Relaxed crystal structures

Hf6C5H (C2/m), relaxed in r2SCAN:
{"group": "C2/m", "cell": {"a": 5.698, "b": 9.833, "c": 5.683, "beta": 109.54}, "sites": [["Hf", "4i", 0.2371, 0, 0.7642], ["Hf", "8j", 0.238, 0.1756, 0.2446], ["C", "2a", 0, 0, 0], ["C", "4g", 0, 0.3333, 0], ["C", "4h", 0, 0.1674, 0.5], ["H", "2d", 0, 0.5, 0.5]]}

Hf4Al3Ge5 (Pmm2), relaxed in r2SCAN:
{"group": "Pmm2", "cell": {"a": 3.819, "b": 3.787, "c": 14.663}, "sites": [["Hf", "1a", 0, 0, 0.1054], ["Hf", "1d", 0.5, 0.5, 0.4148], ["Hf", "1c", 0.5, 0, 0.608], ["Hf", "1b", 0, 0.5, 0.9102], ["Al", "1b", 0, 0.5, 0.2595], ["Al", "1c", 0.5, 0, 0.2599], ["Al", "1a", 0, 0, 0.7602], ["Ge", "1d", 0.5, 0.5, 0.7568], ["Ge", "1a", 0, 0, 0.4323], ["Ge", "1b", 0, 0.5, 0.5691], ["Ge", "1c", 0.5, 0, 0.9491], ["Ge", "1d", 0.5, 0.5, 0.0859]]}

Hf2HTe (P4/nmm), relaxed in r2SCAN:
{"group": "P4/nmm", "origin": 2, "cell": {"a": 3.673, "c": 11.102}, "sites": [["Hf", "2c", 0.25, 0.25, 0.0829], ["Hf", "2c", 0.25, 0.25, 0.7545], ["Te", "2c", 0.25, 0.25, 0.3605], ["H", "2a", 0.75, 0.25, 0]]}

Hf4AuH3 (P-4m2), relaxed in r2SCAN:
{"group": "P-4m2", "cell": {"a": 3.307, "c": 20.671}, "sites": [["Hf", "2g", 0, 0.5, 0.0592], ["Hf", "2g", 0, 0.5, 0.8304], ["Hf", "2g", 0, 0.5, 0.2848], ["Hf", "2g", 0, 0.5, 0.617], ["Au", "2g", 0, 0.5, 0.4581], ["H", "1a", 0, 0, 0], ["H", "1b", 0.5, 0.5, 0], ["H", "2e", 0, 0, 0.1136], ["H", "2e", 0, 0, 0.2243]]}

Hf4AuH4 (P-4m2), no spin, relaxed in r2SCAN:
{"group": "P-4m2", "cell": {"a": 3.274, "c": 21.451}, "sites": [["Hf", "2g", 0, 0.5, 0.0577], ["Hf", "2g", 0, 0.5, 0.8345], ["Hf", "2g", 0, 0.5, 0.2759], ["Hf", "2g", 0, 0.5, 0.6151], ["Au", "2g", 0, 0.5, 0.4592], ["H", "1a", 0, 0, 0], ["H", "1b", 0.5, 0.5, 0], ["H", "2e", 0, 0, 0.1114], ["H", "2e", 0, 0, 0.2209], ["H", "2e", 0, 0, 0.3303]]}

HfGaSn (P4/nmm), relaxed in r2SCAN:
{"group": "P4/nmm", "origin": 2, "cell": {"a": 4.015, "c": 7.853}, "sites": [["Ga", "2a", 0.75, 0.25, 0], ["Hf", "2c", 0.25, 0.25, 0.2849], ["Sn", "2c", 0.25, 0.25, 0.6638]]}

HfGaSn (Cmcm), no spin, relaxed in r2SCAN:
{"group": "Cmcm", "cell": {"a": 4.002, "b": 14.904, "c": 4.059}, "sites": [["Hf", "4c", 0, 0.102, 0.25], ["Ga", "4c", 0, 0.7533, 0.25], ["Sn", "4c", 0, 0.4261, 0.25]]}

Hf7WGa8Ge8 (Pm), relaxed in r2SCAN:
{"group": "Pm", "cell": {"a": 7.533, "b": 7.506, "c": 7.579, "beta": 104.43}, "sites": [["W", "1a", 0.9274, 0, 0.712], ["Hf", "1a", 0.424, 0, 0.6961], ["Hf", "1b", 0.9249, 0.5, 0.6969], ["Hf", "1b", 0.4232, 0.5, 0.6986], ["Hf", "2c", 0.3272, 0.2506, 0.3085], ["Hf", "2c", 0.8266, 0.2478, 0.3067], ["Ge", "2c", 0.1521, 0.2438, 0.635], ["Ge", "2c", 0.6645, 0.2457, 0.635], ["Ge", "1a", 0.0899, 0, 0.3613], ["Ge", "1a", 0.5928, 0, 0.3673], ["Ge", "1b", 0.0904, 0.5, 0.3703], ["Ge", "1b", 0.5941, 0.5, 0.3685], ["Ga", "2c", -0.0008, 0.2485, -0.0039], ["Ga", "2c", 0.499, 0.2471, -0.0031], ["Ga", "1a", 0.2455, 0, 0.0029], ["Ga", "1a", 0.754, 0, -0.0019], ["Ga", "1b", 0.2512, 0.5, 0.0052], ["Ga", "1b", 0.75, 0.5, 0.0034]]}
